Crystal record: Pb2Sc2S3Po2 (P-3m1)

Pb2Sc2S3Po2 was built from Pb2Bi2S3Po2 (P-3m1; itself a constructed crystal) by replacing Bi by In, then replacing In by Sc.

Method
The geometry is from rVV10 (our DFT code, 600 eV cutoff) under symmetry constraints. Values from r2SCAN+rVV10 (our DFT code) and rev-vdW-DF2 (VASP) follow a separate relaxation.

Computing times, on virtual CPUs of a shared AMD EPYC server
Method | k-points | One run
rVV10 (our DFT code) | 9×9×2 | 56 s on 1 CPU
rev-vdW-DF2 (VASP) | 9×9×2 | not given
r2SCAN+rVV10 (our DFT code) | 9×9×2 | 45 s on 1 CPU
MS0 (VASP) | 9×9×2 | not given
HSE06 (our DFT code) | 5×5×1 | 74 s on 2 CPUs
N12-SX (VASP) | 5×5×1 | not given
One run is the wall time to compute the 9-atom cell from scratch, at fixed geometry with those k-points, plus any analysis of its bands, orbitals and charges, which differs between methods.

The cell's proportions changed by 30% as it relaxed. The formation energy's elemental references include the S8 molecule. The geometry comes from the rVV10 functional, which tends to make lattice constants too large, by up to about 3%.

Properties
Property | rVV10 | r2SCAN+rVV10 | rev-vdW-DF2
Formation energy (eV/atom) | −0.994 | −1.117 | n/a
Volume per atom (Å³) | 27.60 | 26.67 | 26.66
Bulk modulus (GPa) | 38 | 38 | n/a
Shear modulus (GPa) | 10 | 11 | n/a
Highest TO phonon at Γ (cm⁻¹) | 285 | 302 | n/a

It has no band gap in rVV10.

Stability
At 0 K, rVV10 finds no imaginary vibration at the zone centre.

Structure
data_Pb2Sc2S3Po2
_symmetry_space_group_name_H-M 'P-3m1'
_symmetry_Int_Tables_number 164
_cell_length_a 3.82
_cell_length_b 3.82
_cell_length_c 19.656
_cell_angle_alpha 90
_cell_angle_beta 90
_cell_angle_gamma 120
loop_
_atom_site_label
_atom_site_fract_x
_atom_site_fract_y
_atom_site_fract_z
S1 0 0 0
S2 0.6667 0.3333 0.2334
Pb1 0.3333 0.6667 0.1002
Sc1 0 0 0.2993
Po1 0.3333 0.6667 0.4089

Sc has 3 Po at 3.08 and 3 S at 2.56 Å; Pb has 6 S at 2.96 to 3.42 Å.